Relaxed structures from a DFT study of interstitial H in a stack of amorphous HfO2 between TiN(001) electrodes with 5.2 more O per nm²

They can include metastable forms and reference structures, such as a clean host or a free molecule. Learned potentials proposed many of the starting structures, and made any amorphous part.

A periodic cell (HHf53N65O118Ti65), relaxed in r2SCAN:
302
Lattice="10.79 0 0 0 10.79 0 0.7237 -0.3621 28.615" pbc="T T T"
Ti 10.071 3.126 0.042
N 2.091 10.213 0.018
Ti 4.335 10.668 0.022
N 3.888 1.915 0.126
N 9.674 5.211 0.084
N 2.994 6.072 0.106
N 7.2 6.88 0.121
Ti 2.486 8.168 0.054
N 8.849 9.368 0.115
N 6.338 0.257 0.201
N 10.457 1.085 0.219
N 7.977 2.724 0.222
N 1.349 3.539 0.193
N 5.532 4.398 0.178
N 0.51 7.704 0.164
N 4.754 8.575 0.158
Ti 6.382 0.276 2.233
N 8.411 0.653 2.215
Ti 10.442 1.028 2.236
N 1.77 1.483 2.179
Ti 3.896 1.903 2.224
N 5.928 2.317 2.218
Ti 7.961 2.717 2.231
N 10.063 3.144 2.193
Ti 1.368 3.538 2.235
N 3.438 3.984 2.182
Ti 5.536 4.378 2.227
N 7.597 4.81 2.191
Ti 9.649 5.237 2.247
N 0.944 5.635 2.203
Ti 3.016 6.064 2.203
N 5.11 6.483 2.179
Ti 7.211 6.888 2.233
N 9.244 7.3 2.193
Ti 0.481 7.748 2.217
N 2.595 8.148 2.155
Ti 4.714 8.571 2.202
N 6.777 8.968 2.187
Ti 8.857 9.378 2.217
N 0.1 9.791 2.242
Ti 2.121 10.215 2.203
N 4.26 10.628 2.169
N 3.074 6.139 4.239
N 10.478 1.071 4.349
Ti 1.768 1.467 4.314
N 3.851 1.911 4.337
Ti 10.053 3.134 4.316
N 1.305 3.48 4.274
Ti 3.428 3.982 4.327
N 5.504 4.385 4.335
Ti 7.588 4.803 4.338
N 9.67 5.229 4.332
Ti 0.96 5.625 4.344
Ti 5.11 6.474 4.333
N 7.176 6.891 4.317
N 0.528 7.714 4.338
Ti 2.614 8.163 4.308
N 4.686 8.558 4.312
Ti 6.752 8.972 4.335
N 8.829 9.381 4.34
N 2.185 10.211 4.32
Ti 4.257 10.628 4.294
N 6.338 0.248 4.354
Ti 8.412 0.657 4.369
Ti 5.935 2.315 4.36
N 7.995 2.726 4.353
Ti 9.241 7.307 4.359
Ti 10.895 9.808 4.378
H 2.185 4.801 5.369
Ti 1.384 3.574 6.438
Ti 5.518 4.335 6.442
Ti 2.983 6.002 6.402
N 5.091 6.46 6.44
Ti 7.191 6.893 6.41
Ti 4.676 8.592 6.413
Ti 2.215 10.241 6.442
N 4.266 10.623 6.443
Ti 6.314 0.249 6.483
N 8.41 0.666 6.507
Ti 10.497 1.101 6.458
N 1.779 1.506 6.483
Ti 3.85 1.893 6.482
N 5.93 2.301 6.503
Ti 8.004 2.713 6.469
N 10.082 3.157 6.464
N 7.589 4.805 6.477
Ti 9.67 5.203 6.45
N 9.241 7.321 6.498
Ti 0.521 7.733 6.457
N 2.601 8.132 6.461
N 6.74 8.966 6.494
Ti 8.791 9.41 6.46
N 10.904 9.808 6.506
N 3.506 3.923 6.56
N 0.871 5.692 6.556
N 3.006 6.03 8.448
N 10.524 1.101 8.528
N 3.833 1.896 8.52
N 7.991 2.738 8.519
N 5.563 4.354 8.531
N 9.629 5.237 8.494
Ti 5.105 6.423 8.525
N 7.174 6.885 8.46
N 4.65 8.543 8.514
N 2.212 10.231 8.502
N 6.322 0.233 8.587
N 1.378 3.567 8.555
N 0.54 7.768 8.559
Ti 2.653 8.131 8.625
N 8.79 9.387 8.556
Ti 7.627 4.822 8.7
Ti 0.957 5.627 8.724
Ti 9.193 7.356 8.662
Ti 10.944 9.843 8.67
Ti 8.423 0.657 8.837
Ti 1.764 1.524 8.848
Ti 5.943 2.302 8.831
Ti 3.427 3.966 8.848
Ti 6.66 8.924 8.793
Ti 10.069 3.155 8.893
Ti 4.229 -0.095 9.031
O 5.053 6.149 10.357
O 0.672 5.8 10.501
O 2.662 7.977 10.499
O 0.273 9.808 10.532
O 8.629 0.828 10.566
O 5.709 2.421 10.616
O 9.97 3.414 10.598
O 3.699 3.842 10.644
O 7.637 4.911 10.587
O 9.326 7.376 10.569
O 6.394 8.54 10.603
O 4.149 0.212 10.73
O 1.85 1.483 10.719
Hf 5.768 4.421 11.322
Hf 0.652 7.849 11.285
Hf 9.632 5.244 11.599
Hf 4.382 7.599 11.61
Hf 7.947 8.439 11.938
Hf 3.744 2.025 11.958
Hf 0.984 0.203 12.099
O 7.359 10.391 12.404
Hf 8.431 1.344 12.494
O 7.289 2.923 12.57
O 5.492 6.099 12.729
O 10.901 6.569 12.713
O 9.744 8.923 12.693
O 1.606 9.125 12.652
O 8.308 6.492 12.826
O 2.987 6.807 12.862
O 10.436 1.383 12.991
O 2.391 3.458 13.029
O 4.841 3.645 13.025
O 4.535 9.011 12.985
O 2.544 0.85 13.174
O 9.999 4.171 13.182
O 4.974 1.151 13.584
O 6.993 8.294 13.75
Hf 3.373 5.14 13.916
Hf 6.099 10.132 14.03
Hf 0.678 3.29 14.123
Hf 9.756 7.464 14.147
Hf 2.826 8.617 14.256
Hf 6.281 2.792 14.419
Hf 6.645 6.314 14.431
O 7.516 1.084 14.471
O 7.39 4.476 14.715
O 1.613 4.945 14.977
O 0.808 7.812 14.975
Hf 3.324 0.948 15.198
O 4.91 5.233 15.239
O 4.386 9.859 15.257
O 1.881 10.126 15.264
O 3.207 7.026 15.501
O 9.258 8.897 15.513
O 1.714 2.112 15.585
O 8.556 6.479 15.557
O 10.164 3.317 15.816
O 10.1 0.664 15.865
O 4.768 2.399 15.872
O 6.838 9.94 16.012
O 6.19 7.327 16.196
Hf 11.005 9.568 16.297
O 7.383 2.713 16.439
Hf 8.709 4.523 16.366
Hf 8.206 0.728 16.533
Hf 1.376 6.484 16.537
Hf 11.16 2.008 17.145
Hf 4.568 6.395 17.084
Hf 7.896 8.221 17.054
O 3.549 0.437 17.207
O 10.493 5.517 17.17
Hf 5.085 9.824 17.31
O 0.625 8.036 17.538
Hf 5.678 2.751 17.687
O 4.028 8.245 17.719
O 8.991 9.899 17.76
O 0.787 0.074 17.855
O 6.457 0.789 17.912
O 5.775 4.758 17.851
O 2.735 5.805 17.882
O 9.357 1.681 18.138
O 8.42 4.324 18.337
O 8.191 6.693 18.307
O 6.514 8.867 18.5
O 1.744 2.237 18.62
Hf 2.645 0.425 19.041
Hf 9.967 5.9 19.092
O 4.525 2.045 19.23
O 10.689 3.942 19.432
O 4.93 6.472 19.379
O 4.556 10.246 19.448
Hf 10.085 10.496 19.422
O 6.819 2.846 19.644
Hf 6.879 5.48 19.591
Hf 8.887 2.86 19.855
O 9.683 8.384 19.875
Hf 6.287 0.666 19.985
Hf 2.925 6.113 20.006
O 0.926 6.545 20.001
O 1.317 9.908 19.982
O 2.954 4.114 20.147
Hf 5.256 8.361 20.246
O 8.318 0.669 20.337
O 10.595 1.518 20.481
Hf 1.279 2.97 20.604
O 8.682 5.075 20.626
O 7.146 7.292 20.594
O 3.066 8.019 20.783
O 2.663 1.35 20.863
Hf 4.47 3.042 21.017
Hf 0.783 8.323 21.077
O 5.671 4.657 21.328
O 6.432 9.76 21.265
Hf 8.492 8.475 21.609
O 10.161 9.907 21.579
O 5.531 1.439 21.747
O 8.912 2.889 21.966
O 0.596 4.31 22.036
O 2.994 5.913 22.139
O 9.884 7.145 22.133
O 5.226 7.423 22.156
Hf 9.579 0.971 22.357
O 3.881 9.995 22.412
O 3.048 2.996 22.566
Hf 9.442 4.995 22.649
Hf 2.731 0.82 22.864
O 0.706 1.409 22.998
O 1.408 8.369 23.022
O 8.147 10.315 22.959
Hf 3.478 7.861 23.063
Hf 5.814 -0.156 23.15
Hf 5.875 5.62 23.155
O 7.738 5.989 23.193
Hf 2.017 4.733 23.46
O 4.237 1.15 24.215
O 6.417 3.775 24.243
O 10.895 5.74 24.183
O 6.829 1.131 24.4
O 9.296 3.888 24.409
O 3.942 4.518 24.407
O 6.569 9.203 24.449
O 9.444 1.185 24.529
O 1.864 -0.04 24.566
O 2.414 6.614 24.613
O 4.968 6.804 24.571
O 9.649 8.832 24.6
Hf 11.221 7.717 24.748
O 4.023 9.081 24.684
O 1.221 3.356 24.846
Hf 4.872 2.83 25.096
Hf 8.305 10.173 25.116
Hf 11.402 1.462 25.206
Hf 7.922 2.629 25.236
Hf 10.496 4.612 25.943
Hf 5.582 8.274 25.947
Hf 3.675 5.783 26.065
Hf 2.95 9.932 26.1
O 1.223 8.832 26.356
O 6.232 2.531 26.56
O 10.171 6.664 26.564
O 10.227 -0.203 26.732
O 8.074 0.991 26.741
O 2.262 1.054 26.739
O 8.485 4.211 26.73
O 7.505 8.813 26.723
O 10.635 2.672 26.796
O 4.027 3.78 26.762
O 1.692 5.245 26.753
O 5.686 6.25 26.794
O 3.588 7.804 26.812
O 4.942 10.151 26.786
Ti 11.343 9.556 28.035
Ti 9.124 0.39 28.219
Ti 6.725 1.905 28.226
Ti 10.001 6.876 28.365
Ti 8.287 4.43 28.518
Ti 7.53 8.616 28.548
Ti 2.445 1.145 28.575
Ti 4.193 3.572 28.594
Ti 1.669 5.243 28.581
Ti 5.888 6.124 28.587

A periodic cell (HHf53N65O118Ti65), relaxed in r2SCAN:
302
Lattice="10.79 0 0 0 10.79 0 0.7237 -0.3621 28.615" pbc="T T T"
Ti 10.068 3.127 0.041
N 2.085 10.21 0.019
Ti 4.325 10.672 0.02
N 3.878 1.907 0.12
N 9.671 5.209 0.075
N 2.99 6.071 0.105
N 7.194 6.882 0.117
Ti 2.479 8.158 0.055
N 8.845 9.364 0.115
N 6.33 0.253 0.197
N 10.456 1.085 0.22
N 7.977 2.716 0.213
N 1.345 3.54 0.192
N 5.525 4.401 0.164
N 0.503 7.71 0.161
N 4.747 8.571 0.162
Ti 6.378 0.253 2.225
N 8.41 0.646 2.206
Ti 10.44 1.039 2.234
N 1.768 1.483 2.18
Ti 3.894 1.919 2.215
N 5.923 2.311 2.205
Ti 7.96 2.692 2.22
N 10.066 3.143 2.195
Ti 1.375 3.544 2.244
N 3.433 3.979 2.163
Ti 5.504 4.385 2.212
N 7.59 4.804 2.167
Ti 9.669 5.232 2.243
N 0.938 5.639 2.185
Ti 2.993 6.046 2.215
N 5.097 6.478 2.18
Ti 7.207 6.902 2.231
N 9.238 7.297 2.199
Ti 0.468 7.736 2.216
N 2.586 8.145 2.159
Ti 4.708 8.548 2.197
N 6.771 8.965 2.182
Ti 8.853 9.389 2.216
N 0.098 9.793 2.24
Ti 2.113 10.218 2.203
N 4.251 10.622 2.167
Ti 7.559 4.754 4.211
N 6.336 0.253 4.344
N 10.485 1.074 4.348
Ti 1.766 1.47 4.311
N 3.847 1.903 4.325
Ti 5.93 2.313 4.348
N 7.996 2.723 4.34
Ti 10.062 3.155 4.314
N 1.362 3.565 4.339
Ti 3.452 3.964 4.293
N 5.503 4.385 4.319
N 9.654 5.218 4.348
Ti 0.932 5.653 4.306
N 3.022 6.057 4.304
Ti 5.106 6.474 4.335
N 7.164 6.882 4.325
N 0.52 7.719 4.332
Ti 2.61 8.161 4.309
N 4.673 8.559 4.308
Ti 6.737 8.974 4.318
N 8.823 9.38 4.336
N 2.182 10.213 4.31
Ti 4.241 10.636 4.287
Ti 8.419 0.675 4.359
Ti 9.231 7.291 4.372
Ti 0.115 9.791 4.372
H 8.031 5.473 5.928
Ti 1.408 3.544 6.433
Ti 5.447 4.351 6.415
Ti 2.99 6.034 6.404
N 5.092 6.477 6.443
Ti 7.113 7.084 6.436
Ti 0.527 7.748 6.444
Ti 4.654 8.597 6.413
Ti 2.21 10.247 6.431
N 4.256 10.637 6.436
Ti 6.314 0.237 6.472
N 8.414 0.667 6.508
Ti 10.503 1.111 6.454
N 1.784 1.498 6.48
Ti 3.853 1.901 6.459
N 5.926 2.317 6.486
Ti 8.009 2.657 6.454
N 10.097 3.147 6.471
N 3.441 3.969 6.466
N 7.556 4.76 6.511
Ti 9.854 5.174 6.471
N 0.976 5.643 6.48
N 9.24 7.314 6.498
N 2.6 8.148 6.464
N 6.729 9.012 6.506
Ti 8.812 9.438 6.455
N 10.908 9.812 6.504
N 10.529 1.105 8.529
N 3.833 1.919 8.505
N 7.994 2.749 8.508
N 5.557 4.366 8.503
N 9.653 5.237 8.474
N 3.007 6.026 8.455
Ti 5.103 6.426 8.523
N 7.17 6.901 8.457
N 4.646 8.561 8.523
N 2.212 10.239 8.507
N 6.322 0.245 8.589
N 1.395 3.574 8.561
Ti 9.201 7.368 8.637
N 0.548 7.762 8.55
Ti 2.649 8.156 8.627
N 8.794 9.396 8.559
Ti 7.629 4.825 8.733
Ti 0.986 5.631 8.749
Ti 10.947 9.85 8.669
Ti 8.425 0.665 8.838
Ti 1.771 1.523 8.849
Ti 5.943 2.31 8.814
Ti 6.649 8.946 8.819
Ti 10.076 3.158 8.886
Ti 3.43 3.969 8.867
Ti 4.227 -0.081 9.024
O 5.065 6.146 10.361
O 0.691 5.797 10.51
O 2.66 7.983 10.502
O 0.271 9.81 10.533
O 8.629 0.844 10.566
O 5.716 2.437 10.601
O 9.97 3.426 10.591
O 7.64 4.918 10.589
O 9.333 7.37 10.564
O 6.39 8.547 10.618
O 4.152 0.228 10.726
O 1.852 1.487 10.722
O 3.701 3.849 10.653
Hf 5.764 4.418 11.339
Hf 0.651 7.856 11.289
Hf 9.643 5.246 11.609
Hf 4.382 7.599 11.606
Hf 7.958 8.433 11.937
Hf 3.743 2.018 11.964
Hf 0.982 0.207 12.097
O 7.372 10.39 12.406
Hf 8.43 1.35 12.494
O 7.283 2.932 12.568
O 5.489 6.098 12.737
O 10.907 6.568 12.715
O 9.752 8.917 12.694
O 1.606 9.13 12.654
O 8.312 6.488 12.827
O 2.986 6.809 12.861
O 10.433 1.383 12.991
O 2.39 3.461 13.035
O 4.838 3.643 13.031
O 4.537 9.01 12.984
O 2.542 0.853 13.177
O 10 4.167 13.185
O 4.975 1.149 13.582
O 6.998 8.291 13.747
Hf 3.371 5.145 13.923
Hf 6.103 10.129 14.028
Hf 0.683 3.289 14.131
Hf 9.76 7.462 14.154
Hf 2.828 8.616 14.256
Hf 6.281 2.793 14.425
Hf 6.647 6.314 14.435
O 7.516 1.089 14.47
O 7.393 4.475 14.717
O 1.609 4.946 14.983
O 0.811 7.812 14.977
Hf 3.325 0.946 15.202
O 4.913 5.228 15.244
O 4.388 9.859 15.255
O 1.884 10.125 15.264
O 3.209 7.019 15.495
O 9.26 8.896 15.514
O 1.715 2.111 15.591
O 8.558 6.479 15.559
O 10.166 3.319 15.823
O 10.1 0.666 15.866
O 4.769 2.396 15.874
O 6.839 9.94 16.01
O 6.191 7.327 16.197
Hf 11.007 9.57 16.298
O 7.384 2.714 16.442
Hf 8.71 4.524 16.371
Hf 8.207 0.728 16.535
Hf 1.377 6.486 16.543
Hf 4.57 6.393 17.086
Hf 7.897 8.22 17.058
O 3.549 0.434 17.208
Hf 11.16 2.01 17.152
O 10.494 5.521 17.175
Hf 5.086 9.821 17.309
O 0.63 8.042 17.54
Hf 5.679 2.75 17.691
O 4.024 8.244 17.711
O 8.991 9.898 17.761
O 0.787 0.074 17.856
O 6.457 0.787 17.912
O 5.777 4.757 17.854
O 2.737 5.803 17.882
O 9.357 1.68 18.14
O 8.421 4.322 18.341
O 8.191 6.69 18.308
O 6.513 8.864 18.499
O 1.745 2.234 18.624
Hf 2.645 0.421 19.042
Hf 9.966 5.896 19.098
O 4.525 2.042 19.23
O 10.69 3.938 19.434
O 4.929 6.473 19.378
O 4.556 10.243 19.447
Hf 10.084 10.494 19.424
O 6.82 2.844 19.643
Hf 6.878 5.479 19.595
Hf 8.888 2.858 19.858
O 9.681 8.382 19.876
Hf 6.287 0.664 19.986
Hf 2.925 6.111 20.008
O 0.926 6.544 19.999
O 1.316 9.907 19.983
O 2.953 4.111 20.145
O 8.318 0.668 20.338
Hf 5.255 8.36 20.251
O 10.594 1.516 20.483
Hf 1.281 2.966 20.612
O 8.68 5.072 20.629
O 7.145 7.291 20.595
O 3.066 8.019 20.782
O 2.665 1.345 20.864
Hf 4.467 3.041 21.018
Hf 0.782 8.321 21.078
O 5.669 4.655 21.329
O 6.432 9.76 21.265
Hf 8.492 8.473 21.612
O 10.16 9.905 21.581
O 5.532 1.44 21.746
O 8.911 2.887 21.968
O 0.592 4.311 22.036
O 2.99 5.912 22.138
O 9.883 7.142 22.132
O 5.224 7.419 22.155
Hf 9.578 0.969 22.36
O 3.882 9.992 22.412
O 3.038 2.996 22.559
Hf 9.44 4.993 22.654
Hf 2.73 0.815 22.866
O 0.706 1.41 22.996
O 1.406 8.367 23.022
O 8.144 10.313 22.959
Hf 3.476 7.859 23.065
Hf 5.816 -0.154 23.15
Hf 5.871 5.616 23.159
O 7.734 5.987 23.194
Hf 2.013 4.732 23.461
O 4.236 1.153 24.211
O 6.418 3.774 24.246
O 10.891 5.739 24.185
O 6.83 1.129 24.4
O 9.298 3.884 24.41
O 3.943 4.517 24.4
O 6.564 9.202 24.448
O 9.446 1.182 24.53
O 1.861 -0.043 24.565
O 2.411 6.611 24.611
O 4.962 6.804 24.569
O 9.646 8.831 24.596
Hf 11.217 7.715 24.749
O 4.014 9.077 24.686
O 1.222 3.354 24.845
Hf 4.871 2.831 25.099
Hf 8.301 10.171 25.117
Hf 11.403 1.463 25.206
Hf 7.924 2.63 25.242
Hf 5.576 8.272 25.945
Hf 10.492 4.611 25.95
Hf 3.667 5.779 26.065
Hf 2.944 9.929 26.102
O 1.219 8.828 26.357
O 6.23 2.525 26.561
O 10.165 6.666 26.561
O 10.227 -0.209 26.736
O 8.073 0.984 26.737
O 2.258 1.051 26.738
O 8.484 4.207 26.731
O 7.5 8.81 26.721
O 10.635 2.668 26.795
O 4.022 3.778 26.755
O 1.687 5.247 26.751
O 5.682 6.25 26.79
O 3.583 7.801 26.814
O 4.936 10.145 26.785
Ti 11.346 9.548 28.042
Ti 9.123 0.386 28.214
Ti 6.721 1.904 28.229
Ti 9.994 6.876 28.361
Ti 8.285 4.427 28.531
Ti 7.525 8.609 28.547
Ti 2.441 1.148 28.575
Ti 4.181 3.577 28.596
Ti 1.663 5.238 28.587
Ti 5.881 6.113 28.581

A periodic cell (HHf53N65O118Ti65), relaxed in r2SCAN:
302
Lattice="10.79 0 0 0 10.79 0 0.7237 -0.3621 28.615" pbc="T T T"
Ti 10.076 3.131 0.045
N 2.092 10.213 0.021
Ti 4.327 10.668 0.024
N 3.883 1.909 0.125
N 9.668 5.213 0.083
N 2.993 6.069 0.107
N 7.194 6.878 0.121
Ti 2.487 8.16 0.06
N 8.846 9.371 0.108
N 6.335 0.252 0.203
N 10.459 1.091 0.22
N 7.977 2.725 0.219
N 1.35 3.543 0.194
N 5.531 4.398 0.172
N 0.503 7.707 0.164
N 4.752 8.573 0.167
Ti 6.376 0.275 2.232
N 8.412 0.66 2.209
Ti 10.453 1.05 2.236
N 1.772 1.488 2.182
Ti 3.887 1.907 2.223
N 5.926 2.313 2.213
Ti 7.968 2.716 2.227
N 10.068 3.152 2.196
Ti 1.37 3.548 2.249
N 3.438 3.98 2.172
Ti 5.524 4.369 2.224
N 7.594 4.806 2.187
Ti 9.656 5.231 2.247
N 0.936 5.639 2.192
Ti 2.999 6.056 2.22
N 5.096 6.474 2.18
Ti 7.201 6.882 2.217
N 9.238 7.303 2.206
Ti 0.482 7.744 2.217
N 2.59 8.145 2.163
Ti 4.701 8.559 2.204
N 6.775 8.964 2.202
Ti 8.866 9.396 2.198
N 0.106 9.799 2.237
Ti 2.126 10.217 2.205
N 4.257 10.624 2.173
N 7.12 6.806 4.248
Ti 1.772 1.489 4.316
N 3.852 1.904 4.335
Ti 10.065 3.14 4.319
N 1.357 3.566 4.348
Ti 3.438 3.968 4.306
N 5.504 4.383 4.325
Ti 7.583 4.786 4.333
N 9.658 5.236 4.334
Ti 0.944 5.645 4.322
N 3.015 6.051 4.315
Ti 5.079 6.463 4.33
N 0.515 7.721 4.339
Ti 2.605 8.144 4.314
N 4.686 8.554 4.32
N 8.878 9.46 4.264
N 2.185 10.216 4.32
Ti 4.249 10.627 4.295
N 6.338 0.242 4.357
Ti 8.417 0.676 4.365
N 10.489 1.081 4.35
Ti 5.929 2.316 4.357
N 7.996 2.73 4.351
Ti 9.226 7.324 4.375
Ti 6.766 8.959 4.355
Ti 0.114 9.811 4.372
H 7.992 8.154 5.396
Ti 1.368 3.555 6.442
Ti 5.515 4.341 6.424
Ti 9.678 5.195 6.449
Ti 2.992 6.023 6.412
N 5.097 6.465 6.44
Ti 7.2 6.915 6.405
Ti 4.672 8.596 6.432
Ti 2.219 10.243 6.444
N 4.256 10.634 6.448
Ti 6.3 0.256 6.492
N 8.405 0.659 6.501
Ti 10.496 1.111 6.458
N 1.774 1.5 6.485
Ti 3.837 1.903 6.471
N 5.92 2.31 6.498
Ti 8.008 2.715 6.465
N 10.079 3.148 6.471
N 3.436 3.972 6.465
N 7.589 4.811 6.472
N 0.945 5.635 6.476
Ti 0.53 7.723 6.458
N 2.601 8.138 6.468
Ti 8.776 9.394 6.46
N 10.9 9.802 6.501
N 9.317 7.265 6.567
N 6.668 9.016 6.591
N 10.523 1.098 8.528
N 3.824 1.916 8.509
N 7.988 2.74 8.517
N 5.546 4.356 8.513
N 9.642 5.222 8.494
N 3.002 6.02 8.452
Ti 5.112 6.419 8.526
N 7.172 6.875 8.455
N 4.636 8.546 8.534
N 2.207 10.234 8.504
N 6.315 0.249 8.598
N 1.38 3.569 8.559
N 0.551 7.755 8.559
Ti 2.65 8.134 8.633
N 8.796 9.391 8.556
Ti 7.626 4.822 8.691
Ti 0.96 5.621 8.735
Ti 9.2 7.347 8.658
Ti 10.937 9.841 8.669
Ti 8.42 0.658 8.837
Ti 1.76 1.524 8.849
Ti 5.938 2.31 8.826
Ti 6.653 8.938 8.786
Ti 10.063 3.154 8.9
Ti 3.422 3.973 8.868
Ti 4.224 -0.088 9.03
O 5.05 6.137 10.356
O 0.681 5.79 10.504
O 2.662 7.973 10.506
O 0.273 9.804 10.53
O 8.631 0.831 10.566
O 5.703 2.43 10.612
O 9.964 3.409 10.606
O 3.689 3.845 10.649
O 7.637 4.912 10.582
O 9.334 7.369 10.575
O 6.39 8.529 10.611
O 4.144 0.222 10.728
O 1.844 1.483 10.719
Hf 5.778 4.42 11.331
Hf 0.653 7.848 11.29
Hf 9.63 5.242 11.601
Hf 4.397 7.604 11.601
Hf 7.949 8.437 11.934
Hf 3.74 2.026 11.963
Hf 0.98 0.202 12.098
O 7.366 10.394 12.403
Hf 8.431 1.352 12.491
O 7.283 2.933 12.566
O 5.503 6.103 12.725
O 10.905 6.564 12.715
O 9.75 8.92 12.691
O 1.607 9.126 12.652
O 8.31 6.49 12.827
O 2.998 6.811 12.863
O 10.433 1.383 12.991
O 2.389 3.459 13.031
O 4.838 3.649 13.028
O 4.539 9.014 12.983
O 2.541 0.851 13.174
O 9.995 4.168 13.185
O 4.973 1.153 13.583
O 6.999 8.296 13.748
Hf 3.372 5.143 13.917
Hf 6.102 10.133 14.027
Hf 0.677 3.291 14.125
Hf 9.759 7.464 14.146
Hf 2.831 8.616 14.252
Hf 6.279 2.796 14.421
Hf 6.648 6.317 14.431
O 7.516 1.091 14.467
O 7.391 4.477 14.716
O 1.611 4.946 14.978
O 0.81 7.812 14.974
Hf 3.324 0.947 15.198
O 4.912 5.236 15.237
O 4.389 9.86 15.255
O 1.884 10.125 15.262
O 3.208 7.026 15.501
O 9.261 8.897 15.513
O 1.714 2.112 15.586
O 8.557 6.481 15.558
O 10.165 3.319 15.819
O 10.101 0.666 15.864
O 4.768 2.401 15.872
O 6.84 9.943 16.009
O 6.191 7.331 16.196
Hf 11.008 9.569 16.295
O 7.384 2.715 16.44
Hf 8.709 4.525 16.367
Hf 8.207 0.73 16.532
Hf 1.377 6.486 16.538
Hf 11.161 2.01 17.147
Hf 4.57 6.396 17.084
Hf 7.898 8.222 17.054
O 3.551 0.436 17.206
O 10.494 5.52 17.172
Hf 5.088 9.824 17.308
O 0.629 8.04 17.538
Hf 5.678 2.751 17.688
O 4.029 8.245 17.719
O 5.777 4.759 17.85
O 8.992 9.9 17.759
O 0.789 0.075 17.853
O 6.457 0.789 17.91
O 2.736 5.806 17.881
O 9.358 1.681 18.137
O 8.421 4.323 18.338
O 8.191 6.692 18.305
O 6.516 8.868 18.499
O 1.746 2.236 18.621
Hf 2.646 0.423 19.041
Hf 9.966 5.899 19.094
O 4.526 2.044 19.229
O 10.69 3.94 19.431
O 4.931 6.471 19.378
O 4.557 10.246 19.446
Hf 10.086 10.496 19.42
O 6.82 2.846 19.642
Hf 6.879 5.48 19.591
Hf 8.888 2.86 19.855
O 9.683 8.382 19.873
Hf 6.288 0.665 19.984
Hf 2.925 6.112 20.006
O 0.927 6.545 20
O 1.317 9.908 19.981
O 2.954 4.113 20.145
Hf 5.256 8.361 20.245
O 8.319 0.668 20.336
O 10.596 1.518 20.481
Hf 1.28 2.968 20.606
O 8.682 5.074 20.626
O 7.146 7.291 20.592
O 3.067 8.019 20.782
O 2.665 1.347 20.863
Hf 4.468 3.041 21.017
Hf 0.783 8.323 21.076
O 5.67 4.655 21.327
O 6.432 9.76 21.264
Hf 8.493 8.476 21.607
O 10.162 9.906 21.577
O 5.533 1.439 21.746
O 8.911 2.888 21.965
O 0.594 4.31 22.035
O 2.993 5.912 22.138
O 9.882 7.145 22.133
O 5.225 7.421 22.154
Hf 9.581 0.97 22.358
O 3.882 9.995 22.413
O 3.042 2.997 22.562
Hf 9.441 4.994 22.651
Hf 2.73 0.819 22.866
O 0.706 1.408 22.998
O 1.407 8.369 23.02
O 8.148 10.312 22.957
Hf 5.814 -0.155 23.148
Hf 3.478 7.859 23.063
Hf 5.872 5.616 23.156
O 7.735 5.985 23.193
Hf 2.015 4.732 23.46
O 4.237 1.153 24.213
O 6.416 3.773 24.246
O 10.894 5.74 24.183
O 6.832 1.128 24.398
O 9.297 3.885 24.409
O 3.941 4.516 24.405
O 6.566 9.204 24.448
O 9.445 1.184 24.528
O 1.864 -0.041 24.569
O 2.412 6.613 24.612
O 4.964 6.803 24.569
O 9.65 8.834 24.602
Hf 11.221 7.717 24.746
O 4.017 9.078 24.685
O 1.221 3.355 24.846
Hf 4.87 2.831 25.101
Hf 8.302 10.174 25.113
Hf 11.402 1.46 25.211
Hf 7.922 2.627 25.236
Hf 10.5 4.61 25.944
Hf 5.576 8.27 25.942
Hf 3.667 5.78 26.067
Hf 2.949 9.931 26.104
O 1.222 8.831 26.358
O 6.233 2.525 26.562
O 10.168 6.666 26.56
O 10.238 -0.194 26.732
O 8.075 0.983 26.737
O 2.263 1.052 26.741
O 8.483 4.212 26.726
O 7.503 8.807 26.721
O 10.636 2.674 26.797
O 4.027 3.78 26.761
O 1.688 5.247 26.754
O 5.683 6.251 26.794
O 3.586 7.802 26.816
O 4.942 10.145 26.787
Ti 11.346 9.56 28.036
Ti 9.126 0.396 28.216
Ti 6.716 1.905 28.232
Ti 10.004 6.874 28.358
Ti 8.281 4.426 28.512
Ti 7.521 8.618 28.539
Ti 2.447 1.15 28.579
Ti 4.178 3.577 28.602
Ti 1.672 5.242 28.591
Ti 5.872 6.111 28.588
